Relaxed point defects in Bi6SeO12 (R-3)

Each is one defect in a periodic cell, named by the atoms that it adds and removes. Nearby atoms may have rearranged, and its site needn't be the most stable one. Unless it was free, the lattice is the bulk crystal's, which may come from another functional.

Bi in place of one O atom (Bi25O47Se4, charge -1), loosely relaxed in r2SCAN:
76
Lattice="-5.2062 9.0173 0 5.2062 9.0173 0 0 6.0116 -12.2477" pbc="T T T"
Bi 1.586 13.827 -12.228
Se 5.161 15.037 -12.153
Bi -2.308 12.593 -12.093
Bi 0.696 9.702 -12.04
O 1.956 11.717 -11.845
O -0.553 13.785 -11.826
O -1.299 10.564 -11.708
O -4.657 13.69 -11.256
O 3.817 15.504 -11.186
O 1.236 7.57 -10.991
O -1.048 17.015 -10.175
O 1.472 17.715 -10.163
O -0.406 19.538 -10.23
O 0.638 10.171 -9.565
O 1.269 13.497 -9.472
Bi 2.326 11.592 -9.416
O -1.874 12.406 -9.389
Bi -0.775 14.33 -9.367
Bi -1.599 10.231 -9.268
Bi -4.373 12.736 -9.208
Bi 2.699 15.386 -9.184
Se 0.009 18.062 -9.214
Bi 1.42 7.777 -8.937
O -3.261 14.669 -8.767
O 3.996 13.606 -8.714
O -0.85 7.835 -8.519
O 0.441 16.592 -8.188
O -1.476 18.437 -8.218
O 1.026 19.223 -8.196
O -0.507 14.132 -7.27
O 2.344 11.723 -7.185
O -1.502 10.208 -7.081
O -4.458 12.753 -7.016
O 2.645 15.326 -6.897
Bi 3.823 13.272 -6.489
Bi -2.743 14.154 -6.481
O 0.609 6.544 -6.447
Bi -1.311 8.143 -6.402
Bi 2.908 9.812 -6.256
Bi 0.516 15.746 -6.153
Bi -3.661 10.706 -6.088
Se 0.104 12.051 -5.908
O 1.802 17.607 -5.753
O 4.542 10.916 -5.655
O -1.904 16.328 -5.7
O 0.702 10.671 -5.061
O 1.059 13.281 -5.125
O -1.404 12.318 -5.048
Bi 1.375 7.375 -4.664
O 1.865 5.387 -4.241
O -1.291 4.76 -3.996
O 3.355 9.402 -3.513
O -3.901 10.39 -3.385
O 0.825 16.284 -3.339
Bi -2.704 8.656 -3.132
Bi 4.451 11.241 -3.14
Bi -1.281 16.372 -2.967
Se -0.342 5.699 -2.925
Bi -2.317 12.471 -2.924
Bi 1.467 13.888 -2.893
Bi 0.892 9.963 -2.742
O -1.24 10.57 -2.456
O -0.726 13.901 -2.458
O 2.078 11.779 -2.442
O 1.352 7.607 -2.067
O 0.458 4.525 -2.012
O -1.697 6.16 -1.935
O -2.904 8.543 -1.06
O -0.703 2.173 -0.997
O 4.105 7.865 -0.901
O 0.723 10.218 -0.563
O -1.997 12.373 -0.583
O 1.293 13.677 -0.602
Bi -1.488 10.251 -0.083
Bi 2.411 11.782 -0.107
Bi -0.853 14.158 -0.095

Bi in place of one O atom (Bi25O47Se4, charge -3), loosely relaxed in r2SCAN:
76
Lattice="-5.2062 9.0173 0 5.2062 9.0173 0 0 6.0116 -12.2477" pbc="T T T"
Bi 1.479 13.889 -12.182
Bi -0.785 20.324 -12.245
Bi 0.766 9.854 -11.961
Bi -2.366 12.622 -12.04
O 1.828 11.758 -11.892
O -1.34 10.66 -11.769
O -0.627 13.896 -11.774
O 3.731 15.465 -11.253
O 0.439 21.995 -11.228
O -3.71 16.677 -11.12
O 1.476 17.667 -10.22
O -0.425 19.476 -10.178
O -1.034 16.942 -10.109
O 0.616 10.252 -9.609
O -1.902 12.427 -9.555
Bi -1.601 10.26 -9.353
O 1.264 13.501 -9.419
Bi 2.358 11.609 -9.298
Bi -0.769 14.348 -9.284
Se 0.033 18.007 -9.183
Bi -4.394 12.709 -9.144
Bi 2.798 15.368 -9.148
Bi 1.542 7.817 -9.02
O -3.35 14.681 -8.885
O -0.731 7.866 -8.742
O 3.947 13.469 -8.695
O 0.587 16.509 -8.207
O 1.095 19.125 -8.213
O -1.37 18.342 -8.108
O -1.489 10.385 -7.191
O 2.261 11.555 -7.173
O -0.553 14.127 -7.183
O 3.022 15.322 -6.919
O -4.535 13.031 -6.679
O 1.077 7.165 -6.592
Bi -1.155 8.248 -6.558
Bi 3.697 13.148 -6.398
Bi -2.845 14.394 -6.371
Bi 2.965 9.506 -6.074
Bi -3.619 10.729 -6.106
Bi 0.689 15.71 -6.118
Se 0.016 11.972 -5.898
O -3.269 8.615 -5.775
O 4.54 10.878 -5.609
O -1.238 16.532 -5.568
O 0.463 10.524 -5.076
O -1.504 12.333 -5.073
O 1.048 13.093 -5.027
Bi 0.914 7.562 -4.386
O 1.802 5.575 -4.218
O -1.313 4.75 -4.004
O 3.376 9.436 -3.59
O -3.808 10.412 -3.597
O 0.789 16.262 -3.437
Bi -2.714 8.603 -3.178
Bi 4.55 11.168 -3.24
Bi -1.403 16.332 -3.237
Bi -2.331 12.493 -2.882
Bi 1.435 13.882 -2.898
Se -0.39 5.591 -2.817
Bi 0.893 10.077 -2.682
O -1.225 10.658 -2.459
O -0.735 13.907 -2.488
O 2.203 11.816 -2.408
O 0.215 4.212 -1.954
O -1.793 6.181 -1.964
O 1.174 7.71 -1.998
O -0.497 1.507 -1.074
O -3.025 8.685 -1.113
O 4.12 7.917 -1.043
O -2.186 12.409 -0.585
O 1.207 13.586 -0.564
O 0.775 10.303 -0.524
Se 5.028 9.088 -0.094
Bi 2.353 11.775 -0.053
Bi -1.705 10.306 -0.045

Bi in place of one O atom (Bi25O47Se4, charge +2, atomic moments summing to 0.8 μB), loosely relaxed in r2SCAN:
76
Lattice="-5.2062 9.0173 0 5.2062 9.0173 0 0 6.0116 -12.2477" pbc="T T T"
Bi 1.499 13.86 -12.209
Se -5.11 15.062 -12.242
Bi 0.744 9.8 -11.979
Bi -2.382 12.546 -11.976
O 1.808 11.726 -11.757
O -1.352 10.539 -11.597
O -0.661 13.944 -11.646
O -4.603 13.613 -11.259
O 3.847 15.366 -11.224
O -4.056 16.206 -11.242
O -1.023 16.852 -10.179
O 1.493 17.722 -10.178
O -0.512 19.446 -10.192
O 0.631 10.185 -9.703
O -1.936 12.435 -9.672
O 1.313 13.568 -9.632
Bi -1.525 10.337 -9.278
Bi 2.242 11.618 -9.298
Bi -0.706 14.276 -9.319
Bi 2.911 15.402 -9.196
Se -0.006 18.019 -9.185
Bi 1.533 7.709 -9.054
Bi -4.448 12.808 -9.113
O -3.309 14.642 -8.776
O -0.687 7.898 -8.683
O 3.917 13.481 -8.666
O 0.508 16.544 -8.199
O -1.5 18.298 -8.166
O 0.982 19.177 -8.167
O -0.366 13.454 -7.175
O -0.915 10.889 -7.142
O 1.641 11.725 -7.118
O -4.466 13.062 -6.782
O 3.225 15.361 -6.756
O 1.209 7.386 -6.654
Bi -0.954 8.278 -6.536
Bi 3.668 13.198 -6.368
Bi -2.667 14.338 -6.401
Bi 3.012 9.427 -6.068
Bi -3.732 10.763 -6.072
Se 0.082 12.044 -6.114
Bi 0.8 15.846 -6.087
O -3.21 8.637 -5.681
O 4.545 10.892 -5.607
O -1.251 16.502 -5.571
O 0.488 10.674 -5.06
O -1.488 12.474 -5.147
O 1.078 13.206 -5.124
O 1.784 5.47 -4.332
Bi 1.003 7.429 -4.294
O -1.4 4.639 -4.005
O -3.901 10.451 -3.658
O 3.318 9.36 -3.597
O 0.796 16.245 -3.629
Bi -2.859 8.681 -3.149
Bi 4.453 11.104 -3.115
Bi -1.285 16.327 -3.09
Bi -2.317 12.512 -3.023
Bi 1.406 13.816 -2.952
Se -0.488 5.562 -2.865
Bi 0.782 10.114 -2.803
O -1.307 10.646 -2.508
O 2.076 11.776 -2.43
O -0.75 13.888 -2.427
O -1.798 6.174 -1.956
O 1.066 7.55 -2.027
O 0.205 4.321 -1.932
O -0.336 1.47 -0.999
O -3.556 8.704 -1.039
O -0.891 16.928 -1.009
O 0.642 10.312 -0.557
O -2.061 12.429 -0.494
O 1.228 13.588 -0.485
Bi -1.545 10.333 -0.068
Bi 2.275 11.734 -0.012
Bi -0.841 14.186 -0.044

Bi in place of one O atom (Bi25O47Se4, charge -2, atomic moments summing to 0.8 μB), loosely relaxed in r2SCAN:
76
Lattice="-5.2062 9.0173 0 5.2062 9.0173 0 0 6.0116 -12.2477" pbc="T T T"
Bi 1.475 13.88 -12.189
Bi -0.76 20.328 -12.24
Bi 0.777 9.85 -11.96
Bi -2.369 12.617 -12.03
O 1.831 11.765 -11.907
O -1.339 10.643 -11.767
O -0.626 13.895 -11.779
O 3.741 15.495 -11.232
O 0.478 21.995 -11.212
O -3.726 16.701 -11.102
O 1.487 17.672 -10.213
O -0.409 19.488 -10.18
O -1.028 16.954 -10.119
O 0.622 10.246 -9.639
O -1.903 12.426 -9.563
Bi -1.606 10.256 -9.362
O 1.272 13.516 -9.443
Bi 2.361 11.621 -9.325
Bi -0.768 14.357 -9.293
Se 0.037 18.016 -9.19
Bi -4.389 12.721 -9.127
Bi 2.784 15.377 -9.142
Bi 1.544 7.824 -9.015
O -3.348 14.695 -8.855
O -0.741 7.895 -8.663
O 3.941 13.477 -8.697
O 0.569 16.517 -8.21
O 1.083 19.128 -8.212
O -1.384 18.352 -8.132
O -1.487 10.337 -7.192
O 2.254 11.526 -7.203
O -0.542 14.124 -7.198
O 3.01 15.336 -6.908
O -4.56 13.052 -6.632
O 1.115 7.164 -6.543
Bi -1.165 8.268 -6.522
Bi 3.674 13.158 -6.413
Bi -2.818 14.379 -6.384
Bi 2.967 9.535 -6.122
Bi -3.637 10.732 -6.098
Bi 0.668 15.708 -6.132
Se 0.011 11.953 -5.901
O -3.28 8.618 -5.801
O 4.536 10.857 -5.606
O -1.271 16.525 -5.548
O 0.473 10.497 -5.093
O -1.503 12.301 -5.065
O 1.047 13.065 -5.028
Bi 0.923 7.518 -4.369
O 1.888 5.627 -4.199
O -1.325 4.725 -4.026
O 3.297 9.402 -3.591
O -3.837 10.397 -3.619
O 0.822 16.277 -3.434
Bi -2.696 8.639 -3.181
Bi 4.5 11.126 -3.249
Bi -1.331 16.315 -3.206
Bi -2.33 12.498 -2.877
Bi 1.429 13.867 -2.901
Se -0.418 5.557 -2.834
Bi 0.877 10.082 -2.679
O -1.256 10.638 -2.463
O -0.733 13.909 -2.502
O 2.199 11.817 -2.408
O 0.244 4.236 -1.986
O -1.78 6.148 -1.96
O 1.137 7.728 -2.019
O -0.486 1.508 -1.082
O -3.033 8.681 -1.129
O 4.127 7.922 -1.018
O -2.147 12.416 -0.583
O 1.219 13.586 -0.57
O 0.744 10.327 -0.518
Se 5.029 9.105 -0.079
Bi -1.691 10.314 -0.039
Bi 2.361 11.775 -0.047

Se in place of one O atom (Bi24O47Se5, charge +2), loosely relaxed in r2SCAN:
76
Lattice="-5.2062 9.0173 0 5.2062 9.0173 0 0 6.0116 -12.2477" pbc="T T T"
Se -5.115 15.078 -12.24
Bi 0.752 9.807 -12.033
Bi -2.355 12.492 -11.994
O 1.85 11.718 -11.754
O -0.626 13.871 -11.698
O -1.333 10.529 -11.62
O -4.585 13.68 -11.22
O 3.895 15.45 -11.177
O -3.971 16.27 -11.234
O -1.191 16.902 -10.17
O 1.369 17.682 -10.223
O -0.565 19.479 -10.203
O 0.666 10.147 -9.726
O -1.908 12.407 -9.665
O 1.356 13.605 -9.616
Bi -1.496 10.298 -9.285
Bi 2.265 11.617 -9.311
Bi -0.677 14.245 -9.344
Se -0.068 18.035 -9.186
Bi 1.606 7.767 -9.134
Bi -4.429 12.846 -9.097
Bi 2.953 15.425 -9.148
O 3.946 13.509 -8.657
O -0.642 7.927 -8.551
O -3.288 14.688 -8.644
O 0.412 16.551 -8.209
O -1.545 18.359 -8.153
O 0.957 19.179 -8.196
O -0.447 13.424 -7.204
O -0.953 10.83 -7.149
O 1.584 11.722 -7.15
O -4.47 13.073 -6.73
O 3.234 15.361 -6.705
Bi -0.964 8.279 -6.416
Bi -2.664 14.321 -6.382
O 1.148 7.282 -6.339
Bi 3.664 13.213 -6.326
Bi -3.765 10.75 -6.084
Se 0.066 12.016 -6.138
Bi 0.772 15.844 -6.089
Bi 2.989 9.433 -6.002
O -3.231 8.626 -5.713
O 4.518 10.904 -5.595
O -1.248 16.52 -5.573
O -1.509 12.42 -5.155
O 1.039 13.198 -5.155
O 0.493 10.652 -5.091
Se 1.113 7.382 -4.455
O 1.725 5.727 -4.249
O -1.351 4.709 -4.031
O -3.91 10.427 -3.67
O 3.352 9.412 -3.592
O 0.749 16.214 -3.648
Bi -2.921 8.628 -3.149
Bi 4.472 11.152 -3.099
Bi -1.402 16.351 -3.114
Bi -2.268 12.425 -3.003
Bi 1.407 13.781 -2.97
Se -0.442 5.655 -2.873
Bi 0.838 9.982 -2.866
O -1.282 10.59 -2.528
O -0.746 13.855 -2.46
O 2.072 11.72 -2.434
O 1.249 7.574 -2.113
O -1.816 6.19 -1.967
O 0.196 4.363 -1.949
O -0.315 1.517 -0.966
O 4.311 7.961 -0.993
O -3.567 8.744 -1.025
O 0.668 10.225 -0.589
O -2.028 12.389 -0.556
O 1.223 13.558 -0.506
Bi -1.536 10.283 -0.099
Bi -0.846 14.168 -0.081
Bi 1.538 7.847 -0.01
Bi 2.245 11.694 -0.033

Se in place of one O atom (Bi24O47Se5, charge +4), loosely relaxed in r2SCAN:
76
Lattice="-5.2062 9.0173 0 5.2062 9.0173 0 0 6.0116 -12.2477" pbc="T T T"
Bi 0.728 9.795 -12.13
Bi 2.075 13.924 -11.954
Bi -2.559 12.143 -11.893
O -0.577 13.535 -11.936
O -1.393 10.326 -11.668
O 2.189 11.739 -11.615
O 1.069 7.466 -11.302
O -4.675 13.872 -11.271
O 3.764 15.573 -11.175
O -1.16 16.877 -10.212
O 1.392 17.62 -10.249
O -0.555 19.443 -10.241
O 0.692 10.151 -9.851
O -1.789 12.357 -9.706
O 1.396 13.602 -9.701
Bi 2.313 11.57 -9.325
Bi -0.664 14.189 -9.264
Bi -1.457 10.25 -9.23
Bi -4.444 12.969 -9.173
Se -0.055 17.998 -9.227
Bi 1.665 7.845 -9.107
Bi 2.918 15.573 -9.022
O 3.943 13.608 -8.821
O -3.19 14.724 -8.746
O -0.654 8.03 -8.462
O 0.398 16.495 -8.212
O -1.547 18.286 -8.187
O 0.961 19.117 -8.237
O 1.439 11.746 -7.202
O -0.528 13.51 -7.201
O -0.972 10.765 -7.113
O -4.552 13.143 -6.908
O 3.304 15.374 -6.678
O 1.293 7.485 -6.606
Bi 3.646 13.179 -6.484
Bi -2.833 14.532 -6.421
Bi -0.721 8.213 -6.3
Bi -3.79 10.771 -6.155
Se 0.021 12.021 -6.151
Bi 0.75 15.859 -6.074
Bi 2.91 9.387 -6.036
O -3.335 8.679 -5.634
O 4.496 10.884 -5.631
O -1.318 16.454 -5.549
O -1.485 12.367 -5.206
O 1.017 13.214 -5.174
O 0.532 10.625 -5.125
O -1.025 4.548 -4.335
O 1.621 5.33 -4.292
O 3.23 9.345 -3.659
O -3.962 10.597 -3.695
O 0.601 16.243 -3.593
Se 0.126 5.503 -3.469
Bi -3.086 8.729 -3.259
Bi 4.377 11.185 -3.237
Bi -1.488 16.302 -3.176
Bi -2.224 12.416 -3.082
Bi 1.425 13.784 -3.053
Bi 0.787 9.967 -3.039
O -1.261 10.554 -2.562
O 1.894 11.701 -2.564
O -0.646 13.866 -2.54
O 0.434 4.362 -2.239
O -1.612 6.35 -1.73
O 1.048 7.165 -1.713
Se -0.554 7.671 -1.406
O -3.749 8.919 -1.111
O -0.495 1.662 -0.995
O 4.103 8.084 -0.993
O 0.642 10.014 -0.617
O -1.98 12.378 -0.557
O 1.307 13.503 -0.578
Bi -1.536 10.343 -0.115
Bi 2.245 11.539 -0.103
Bi -0.81 14.125 -0.111
Se 0.042 0.212 -0.037

Se in place of one O atom (Bi24O47Se5, charge +6), loosely relaxed in r2SCAN:
76
Lattice="-5.2062 9.0173 0 5.2062 9.0173 0 0 6.0116 -12.2477" pbc="T T T"
Se -0.003 6.187 -12.216
Bi 2.195 17.665 -12.218
Bi 0.74 9.745 -12.085
Bi 1.562 13.804 -12.048
Bi -2.357 12.417 -11.769
O 1.956 11.671 -11.718
O -0.646 13.853 -11.601
O -1.293 10.506 -11.52
O 1.035 7.447 -11.233
O -4.7 13.854 -11.215
O 3.728 15.529 -11.185
O -0.772 19.427 -10.284
O 1.166 17.595 -10.198
O -1.37 16.833 -10.144
O 0.817 10.009 -9.818
O 1.487 13.69 -9.848
O -1.776 12.39 -9.478
Bi 2.447 11.473 -9.404
Bi -0.611 14.294 -9.383
Bi -1.279 10.29 -9.158
Bi -4.448 12.843 -9.188
Se -0.212 18.002 -9.17
Bi 1.626 7.686 -9.098
Bi 2.891 15.493 -9.122
O -3.158 14.577 -8.814
O 4.007 13.616 -8.487
O -0.755 7.962 -8.362
O -1.778 18.441 -8.25
O 0.73 19.205 -8.239
O 0.142 16.618 -8.079
O -0.062 13.358 -7.248
O -0.308 10.729 -7.137
O 2.084 11.814 -6.946
O -4.314 12.814 -6.943
O 2.878 15.363 -6.675
Bi -2.402 13.855 -6.622
O 0.835 6.781 -6.444
Bi -1.075 8.149 -6.261
Bi 3.821 13.317 -6.318
Bi -3.874 10.656 -6.154
Bi 2.744 9.771 -6.095
Se 0.342 12.051 -6.086
Bi 0.771 15.749 -6.045
O -3.281 8.548 -5.665
O 4.445 10.953 -5.66
O -1.969 16.167 -5.553
O -1.273 12.288 -5.254
O 1.19 13.332 -5.091
O 0.887 10.777 -4.951
Se 1.615 6.934 -4.929
O -3.385 14.32 -4.492
O -0.825 6.299 -4.138
O -4.008 10.513 -3.679
O 0.616 16.246 -3.657
O 3.353 9.339 -3.647
Bi -3.024 8.701 -3.116
Bi 4.384 11.142 -3.122
Bi -2.181 12.383 -3.057
Bi 1.482 13.766 -2.874
Bi -1.358 16.365 -2.928
Bi 0.826 9.928 -2.82
Se -0.4 6.091 -2.553
O -1.262 10.488 -2.647
O -0.617 13.826 -2.546
O 1.969 11.692 -2.384
O 0.01 4.541 -2.18
O 0.804 7.129 -2.096
O -1.801 6.511 -1.744
O -0.522 1.643 -0.965
O -3.735 8.93 -1.03
O 4.177 8.066 -0.944
O -1.987 12.346 -0.673
O 0.613 10.182 -0.559
O 1.276 13.602 -0.488
Bi -1.572 10.251 -0.106
Bi -0.837 14.13 -0.147

Se in place of one O atom (Bi24O47Se5, charge -2), loosely relaxed in r2SCAN:
76
Lattice="-5.2062 9.0173 0 5.2062 9.0173 0 0 6.0116 -12.2477" pbc="T T T"
Bi 0.873 9.645 -11.953
Bi -2.29 12.426 -12.005
Bi 1.497 13.736 -12.005
O -0.618 13.879 -11.66
O 1.873 11.604 -11.559
O -1.24 10.299 -11.5
O 4.001 15.412 -11.367
O -4.578 13.44 -11.191
O -3.865 16.021 -11.217
O 1.503 17.717 -10.31
O -1.027 16.886 -10.237
O -0.515 19.482 -10.216
O -1.847 12.357 -9.68
O 1.282 13.5 -9.671
O 0.726 10.117 -9.566
Bi -1.455 10.251 -9.27
Bi 3.024 15.463 -9.256
Bi 2.311 11.57 -9.238
Bi -0.74 14.233 -9.226
Se -0.01 18.029 -9.234
Bi 1.611 7.692 -9.097
Bi -4.438 12.859 -9.061
O 3.953 13.538 -8.895
O -0.554 7.795 -8.847
O -3.23 14.625 -8.737
O 0.5 16.547 -8.277
O 1.016 19.116 -8.259
O -1.475 18.311 -8.184
O -0.947 11.066 -7.169
O 1.553 11.792 -7.084
O -0.368 13.628 -7.126
O 3.18 15.519 -6.931
O 0.55 4.308 -6.624
O 1.163 7.526 -6.581
Bi -0.871 8.332 -6.482
Bi 3.55 13.278 -6.253
Bi -3.807 10.988 -6.158
Bi -2.86 14.629 -6.166
Bi 2.855 9.449 -6.051
Se 0.021 12.13 -6.122
Bi 0.784 15.989 -6.088
O 4.414 11.006 -5.679
O -3.547 8.91 -5.608
O -1.335 16.526 -5.63
O -1.449 12.473 -5.157
O 0.474 10.667 -5.106
O 1.049 13.286 -5.105
O 3.74 13.301 -4.119
O -3.96 11.23 -3.966
O -3.024 14.604 -4.044
Se -1.227 7.59 -3.931
O 3.164 9.464 -3.81
O 0.629 16.189 -3.731
Bi 4.325 11.34 -3.301
Bi -1.49 16.261 -3.195
Bi -3.384 9.005 -3.142
Bi 0.671 9.919 -3.006
Bi -2.247 12.615 -3.013
Bi 1.586 13.911 -3.023
Se 0.142 5.717 -2.61
O -1.366 10.492 -2.497
O 1.703 11.787 -2.517
O -0.615 14.097 -2.424
O 0.801 4.233 -1.861
O 1.111 6.929 -1.803
O -1.3 5.689 -1.645
O 0.167 1.237 -1.192
O -0.724 16.816 -1.042
O -3.343 8.346 -0.882
O 0.714 10.098 -0.566
O -1.902 12.399 -0.474
O 1.298 13.591 -0.453
Bi -1.476 10.251 -0.146
Bi 2.237 11.663 -0.145
Bi -0.757 14.252 -0.094
Se -4.955 8.911 -0.036

Se in place of one O atom (Bi24O47Se5, charge -4), loosely relaxed in r2SCAN:
76
Lattice="-5.2062 9.0173 0 5.2062 9.0173 0 0 6.0116 -12.2477" pbc="T T T"
Bi -2.447 12.519 -12.193
Bi 1.48 13.825 -12.16
O -0.687 13.857 -12.012
Bi 0.758 9.708 -11.927
O 1.782 11.611 -11.762
O -1.295 10.527 -11.62
O 3.727 15.221 -11.393
O 0.411 22.468 -11.413
O -4.143 15.942 -11.285
O -1.046 16.897 -10.247
O 2.271 17.501 -10.16
O -0.661 20.143 -10.155
O 0.55 9.991 -9.593
O -1.963 12.404 -9.643
O 1.169 13.37 -9.637
Bi 2.868 15.434 -9.342
Bi 1.563 7.749 -9.185
Bi -1.647 10.337 -9.236
Bi 2.224 11.57 -9.242
Bi -0.818 14.157 -9.197
Bi -4.59 12.674 -9.064
Se -0.143 17.853 -9.116
O -0.493 7.251 -8.755
O 3.725 13.235 -8.513
O -2.96 14.802 -8.456
O 0.453 16.471 -8.22
O -3.87 10.787 -8.092
O -1.521 18.284 -8.137
O 1.511 11.945 -7.094
O -0.63 13.726 -7.058
O 1.306 7.897 -6.995
O -0.949 11.081 -7.013
O 3.034 15.41 -6.798
O 0.551 4.344 -6.726
Bi -1.042 8.302 -6.731
Bi 3.568 13.291 -6.294
Bi -3.062 14.852 -6.289
Bi 2.844 9.5 -6
Bi -3.649 10.984 -5.968
Se 0.019 12.173 -6.013
Bi 0.707 15.872 -6
O -3.292 8.803 -5.788
O 4.566 10.933 -5.656
O -1.399 16.586 -5.714
O 1.019 13.444 -5.155
O 0.61 10.86 -4.986
O -1.424 12.523 -4.985
Se -0.018 7.618 -4.449
O -1.007 4.597 -3.948
O 1.586 5.125 -3.776
O 3.24 9.319 -3.702
O 0.625 16.225 -3.723
O -3.9 10.43 -3.521
Bi -2.898 8.486 -3.186
Bi 4.482 11.111 -3.17
Bi -1.645 16.235 -3.158
Se 0.105 5.426 -2.922
Bi 0.919 9.902 -2.867
Bi -2.207 12.354 -2.858
Bi 1.461 13.84 -2.885
O 2.092 11.769 -2.518
O -0.721 13.896 -2.485
O -1.237 10.355 -2.405
O -2.165 6.35 -2.034
O 1.571 7.621 -2.01
O 0.364 3.979 -1.874
O -0.918 16.847 -1.198
O -3.601 8.599 -1.075
O -0.375 1.369 -1.05
O 0.74 10.214 -0.425
O -1.942 12.347 -0.433
O 1.198 13.507 -0.371
Bi -1.462 10.18 -0.154
Bi 2.447 11.664 -0.068
Se 0.049 17.935 -0.1
Bi -0.858 14.324 -0.042

Se in place of one O atom (Bi24O47Se5, charge +3, atomic moments summing to 0.8 μB), loosely relaxed in r2SCAN:
76
Lattice="-5.2062 9.0173 0 5.2062 9.0173 0 0 6.0116 -12.2477" pbc="T T T"
Se -5.097 15.106 -12.228
Bi 0.754 9.811 -12.035
Bi -2.347 12.489 -11.978
O 1.864 11.715 -11.731
O -0.617 13.865 -11.689
O -1.328 10.525 -11.646
O -4.543 13.724 -11.208
O 3.928 15.485 -11.155
O -3.951 16.322 -11.226
O -1.227 16.921 -10.16
O 1.34 17.676 -10.235
O -0.577 19.489 -10.211
O 0.676 10.132 -9.741
O -1.908 12.416 -9.68
O 1.378 13.627 -9.611
Bi -0.66 14.254 -9.371
Bi -1.498 10.297 -9.315
Bi 2.275 11.627 -9.33
Se -0.08 18.049 -9.188
Bi 1.65 7.781 -9.136
Bi -4.423 12.873 -9.099
Bi 2.946 15.44 -9.142
O 3.956 13.54 -8.644
O -3.252 14.694 -8.621
O -0.658 7.977 -8.482
O 0.387 16.571 -8.202
O -1.557 18.391 -8.154
O 0.947 19.192 -8.204
O -0.963 10.78 -7.154
O 1.574 11.706 -7.153
O -0.473 13.372 -7.233
O -4.453 13.066 -6.723
O 3.201 15.39 -6.699
Bi -1.025 8.365 -6.4
Bi 3.66 13.252 -6.361
Bi -2.578 14.253 -6.403
O 1.083 7.156 -6.211
Bi -3.798 10.77 -6.083
Se 0.069 11.991 -6.138
Bi 0.754 15.859 -6.082
Bi 2.962 9.448 -6.019
O -3.223 8.638 -5.775
O 4.484 10.896 -5.593
O -1.296 16.518 -5.562
O -1.522 12.393 -5.176
O 1.024 13.194 -5.171
O 0.486 10.631 -5.096
Se 1.067 7.241 -4.436
O 1.88 5.736 -4.197
O -1.335 4.688 -4.036
O -3.941 10.413 -3.681
O 0.774 16.228 -3.665
O 3.288 9.383 -3.601
Bi -2.891 8.653 -3.128
Bi 4.441 11.127 -3.113
Bi -1.337 16.342 -3.077
Bi -2.277 12.417 -2.99
Bi 1.403 13.754 -2.987
Se -0.475 5.652 -2.88
Bi 0.829 9.944 -2.858
O -1.299 10.565 -2.526
O 2.054 11.702 -2.452
O -0.735 13.849 -2.492
O 1.226 7.576 -2.096
O 0.251 4.41 -1.981
O -1.805 6.208 -1.968
O -0.307 1.529 -0.968
O 4.331 7.981 -0.965
O -3.541 8.768 -1.02
O 0.666 10.211 -0.601
O -2.019 12.387 -0.568
O 1.222 13.556 -0.521
Bi -1.545 10.277 -0.099
Bi -0.843 14.165 -0.087
Bi 1.548 7.836 -0.01
Bi 2.236 11.691 -0.048

Se in place of one O atom (Bi24O47Se5, charge -1, atomic moments summing to 0.8 μB), loosely relaxed in r2SCAN:
76
Lattice="-5.2062 9.0173 0 5.2062 9.0173 0 0 6.0116 -12.2477" pbc="T T T"
Bi 0.855 9.697 -11.961
Bi -2.274 12.425 -12.009
Bi 1.485 13.76 -12.006
O -0.622 13.894 -11.657
O 1.86 11.621 -11.586
O -1.247 10.294 -11.514
O 4.025 15.45 -11.44
O -4.59 13.455 -11.186
O -3.863 16.031 -11.249
O 1.504 17.757 -10.296
O -1.019 16.898 -10.222
O -0.519 19.498 -10.201
O -1.822 12.358 -9.665
O 1.288 13.506 -9.674
O 0.73 10.103 -9.62
Bi -1.462 10.255 -9.27
Bi 3.026 15.443 -9.269
Bi 2.317 11.575 -9.235
Bi -0.736 14.23 -9.201
Se -0.006 18.046 -9.217
Bi 1.632 7.691 -9.113
Bi -4.432 12.845 -9.041
O 3.95 13.522 -8.916
O -0.542 7.775 -8.845
O -3.215 14.627 -8.683
O 0.522 16.576 -8.259
O -1.479 18.32 -8.169
O 1.008 19.151 -8.234
O -0.97 11.061 -7.158
O 1.536 11.776 -7.097
O -0.379 13.624 -7.106
O 3.179 15.49 -6.963
O 0.541 4.283 -6.678
O 1.18 7.521 -6.608
Bi -0.867 8.313 -6.542
Bi 3.54 13.268 -6.244
Bi -2.928 14.621 -6.153
Bi -3.78 10.947 -6.123
Se 0.014 12.127 -6.116
Bi 0.786 16.006 -6.067
Bi 2.86 9.436 -6.04
O -3.424 8.878 -5.612
O 4.423 10.976 -5.627
O -1.336 16.524 -5.621
O 0.464 10.66 -5.108
O -1.447 12.486 -5.128
O 1.079 13.27 -5.108
O 3.838 13.355 -4.115
O 1.869 5.554 -4.011
Se -1.223 7.48 -3.976
O -3.976 11.14 -3.896
O 3.144 9.443 -3.751
O 0.607 16.272 -3.696
Bi 4.309 11.358 -3.293
Bi -1.486 16.302 -3.17
Bi -3.372 9.036 -3.031
Bi 0.675 9.935 -3.011
Bi -2.245 12.592 -2.985
Bi 1.554 13.918 -3.016
Se 0.16 5.776 -2.652
O -1.382 10.487 -2.507
O 1.702 11.795 -2.533
O -0.622 14.084 -2.453
O 0.758 4.282 -1.923
O 1.125 6.973 -1.838
O -1.282 5.759 -1.653
O -4.936 10.13 -1.323
O -0.714 16.763 -1.048
O -3.306 8.292 -0.857
O 0.713 10.11 -0.57
O -1.899 12.409 -0.497
O 1.292 13.6 -0.487
Bi -1.463 10.267 -0.113
Bi 2.217 11.677 -0.137
Bi -0.753 14.253 -0.086
Se -4.935 8.878 -0.042
